Relaxed structures: In0.1875Ga0.8125As0.375Sb0.625/Al0.25Ga0.75Sb on GaSb(001)

Each layer is strained to the substrate's lattice, and an alloy is one quasirandom cell.

A superlattice of the two layers (Al7As9Ga37In4Sb39), relaxed in r2SCAN:
96
Lattice="8.6394 0 0 0 8.6394 0 0 0 36.2077" pbc="T T T"
Ga 0.079 4.327 0.744
In 4.23 4.327 0.766
Ga 0.003 8.638 0.752
Ga 4.314 8.638 0.804
As 2.119 0.002 2.127
As 6.515 8.631 2.119
As 2.047 4.326 2.24
Sb 6.575 4.335 2.279
Ga 2.095 2.129 3.515
Ga 2.097 6.52 3.524
Ga 6.526 2.005 3.577
Ga 6.526 6.644 3.629
Sb 4.301 2.045 4.971
Sb 4.281 6.615 5.015
Sb 0.001 2.119 5.153
Sb 0.027 6.532 5.197
In 4.347 4.312 6.553
Ga 4.223 0.034 6.66
Ga 8.613 4.306 6.672
Ga 0.104 0.029 6.758
As 2.196 0.095 8.094
Sb 6.455 0.005 8.166
Sb 2.119 4.224 8.194
Sb 6.513 4.326 8.295
Ga 2.238 2.013 9.652
In 2.231 6.616 9.651
Ga 6.4 2.114 9.761
Ga 6.405 6.534 9.771
As 4.286 2.026 11.089
Sb 0.035 2.096 11.186
As 4.377 6.604 11.175
Sb 8.589 6.52 11.27
In 4.236 4.294 12.502
Ga 4.327 0.013 12.603
Ga 0.113 4.288 12.667
Ga 8.636 0.012 12.801
As 2.201 -0.001 14.034
As 6.442 0.018 14.055
As 2.12 4.314 14.093
Sb 6.539 4.292 14.09
Ga 2.177 2.138 15.403
Ga 2.175 6.497 15.398
Ga 6.466 2.043 15.498
Ga 6.466 6.585 15.455
Sb 0.013 6.51 16.944
Sb 0.023 2.123 16.96
Sb 4.301 2.142 16.99
Sb 4.309 6.491 16.973
Ga 8.635 4.32 18.445
Ga 4.324 4.321 18.49
Al 0.027 8.633 18.533
Ga 4.3 8.633 18.522
Sb 2.149 4.322 20.005
Sb 6.49 4.318 20.018
Sb 6.471 8.637 20.041
Sb 2.172 8.633 20.08
Al 2.159 2.176 21.58
Ga 6.477 2.163 21.57
Al 2.158 6.459 21.587
Ga 6.477 6.473 21.567
Sb 4.329 2.166 23.116
Sb 8.627 2.162 23.119
Sb 4.333 6.471 23.114
Sb 8.623 6.475 23.117
Ga 4.329 4.321 24.647
Ga 4.327 8.636 24.645
Ga 8.629 4.321 24.652
Ga 8.631 8.636 24.651
Sb 6.477 -0.001 26.19
Sb 2.165 4.324 26.166
Sb 6.473 4.319 26.18
Sb 2.161 8.631 26.176
Al 2.163 2.165 27.716
Ga 6.47 2.169 27.712
Ga 2.165 6.47 27.711
Ga 6.472 6.469 27.71
Sb 8.623 2.183 29.24
Sb 8.633 6.457 29.232
Sb 4.331 2.164 29.264
Sb 4.324 6.475 29.255
Al 8.623 -0.001 30.741
Ga 4.327 4.322 30.802
Ga 8.632 4.322 30.804
Ga 4.34 8.638 30.787
Sb 2.147 0.004 32.261
Sb 2.163 4.319 32.332
Sb 6.496 8.638 32.329
Sb 6.477 4.324 32.356
Al 2.151 2.126 33.844
Al 2.15 6.518 33.835
Ga 6.497 2.149 33.882
Ga 6.497 6.494 33.885
Sb 4.316 2.066 35.371
Sb 0.013 2.159 35.426
Sb 0.017 6.486 35.419
Sb 4.311 6.579 35.364
